Relaxed surfaces of HfTiIr6 (Fm-3m)

Miller indices refer to the conventional cell with roughly a = 7.8 Å. A slab's termination, or an adsorbate's site, needn't be the most stable one. Unless it was free, the lattice is the bulk crystal's, which may come from another functional.

A (111) slab (2 Hf, 12 Ir and 2 Ti atoms), relaxed in RPBE with the first 8 atoms held:
16
Lattice="5.575 0 0 -2.7875 4.8281 0 0 0 21.828" pbc="T T F"
Ir 1.388 0.802 6.298
Ir 4.187 0.802 6.298
Ir 2.788 3.225 6.298
Ti 0 3.219 6.401
Hf 0 0 8.526
Ir 2.788 0 8.526
Ir -1.394 2.414 8.526
Ir 1.394 2.414 8.526
Ir 0 1.635 10.796
Ir -1.372 4.011 10.796
Ir 1.372 4.011 10.796
Ti 2.788 1.609 10.863
Ir 1.422 0.821 12.985
Ir 4.153 0.821 12.985
Ir 2.788 3.186 12.985
Hf 0 3.219 13.108

A (111) slab (2 Hf, 12 Ir and 2 Ti atoms), relaxed in RPBE with the first 8 atoms held:
16
Lattice="5.575 0 0 -2.7875 4.8281 0 0 0 21.828" pbc="T T F"
Hf 0 3.219 6.22
Ir 1.428 0.824 6.348
Ir 4.147 0.824 6.348
Ir 2.788 3.179 6.348
Ir 0 1.609 8.526
Ti 2.788 1.609 8.526
Ir -1.394 4.023 8.526
Ir 1.394 4.023 8.526
Hf 0 0 10.839
Ir -1.383 2.42 10.792
Ir 1.383 2.42 10.792
Ir 0 4.815 10.792
Ti 0 3.219 12.925
Ir 1.393 0.804 13.033
Ir 4.182 0.804 13.033
Ir 2.788 3.219 13.033

A (111) slab with CO added as an adsorbate (1 C, 2 Hf, 12 Ir, 1 O and 2 Ti atoms), relaxed in RPBE with the first 8 atoms held:
18
Lattice="5.575 0 0 -2.7875 4.8281 0 0 0 21.828" pbc="T T F"
Hf 0 3.219 6.22
Ir 1.428 0.824 6.348
Ir 4.147 0.824 6.348
Ir 2.788 3.179 6.348
Ir 0 1.609 8.526
Ti 2.788 1.609 8.526
Ir -1.394 4.023 8.526
Ir 1.394 4.023 8.526
Ir -1.381 2.422 10.783
Ir 1.38 2.422 10.783
Ir 0 4.813 10.783
Hf 0 0 10.858
Ti 0 3.219 12.901
Ir 1.42 0.82 13.073
Ir 4.155 0.82 13.073
Ir 2.787 3.189 13.073
C 0 0.001 14.414
O -0.001 0.001 15.621

A (111) slab with CO added as an adsorbate (1 C, 2 Hf, 12 Ir, 1 O and 2 Ti atoms), relaxed in RPBE with the first 8 atoms held:
18
Lattice="5.575 0 0 -2.7875 4.8281 0 0 0 21.828" pbc="T T F"
Hf 0 3.219 6.22
Ir 1.428 0.824 6.348
Ir 4.147 0.824 6.348
Ir 2.788 3.179 6.348
Ir 0 1.609 8.526
Ti 2.788 1.609 8.526
Ir -1.394 4.023 8.526
Ir 1.394 4.023 8.526
Ir -1.376 2.409 10.807
Ir 1.392 2.416 10.796
Hf -2.774 4.821 10.838
Ir 0.014 4.817 10.807
Ti -0.009 3.226 12.911
Ir 1.395 0.799 13.014
Ir 2.793 3.221 13.015
Ir 4.159 0.818 13.232
C 4.315 0.736 15.083
O 4.399 0.693 16.245

A (111) slab with CO added as an adsorbate (1 C, 2 Hf, 12 Ir, 1 O and 2 Ti atoms), relaxed in RPBE with the first 8 atoms held:
18
Lattice="5.575 0 0 -2.7875 4.8281 0 0 0 21.828" pbc="T T F"
Ir 1.388 0.802 6.298
Ir 4.187 0.802 6.298
Ir 2.788 3.225 6.298
Ti 0 3.219 6.401
Hf 0 0 8.526
Ir 2.788 0 8.526
Ir -1.394 2.414 8.526
Ir 1.394 2.414 8.526
Ir -0.014 1.626 10.81
Ti 2.758 1.627 10.847
Ir -1.372 4.011 10.793
Ir 1.372 4.027 10.81
Ir 1.455 0.811 12.961
Ir 2.813 3.162 12.96
Hf 0.032 3.2 13.075
Ir 4.23 0.776 13.214
C 4.17 0.801 15.076
O 4.148 0.807 16.244
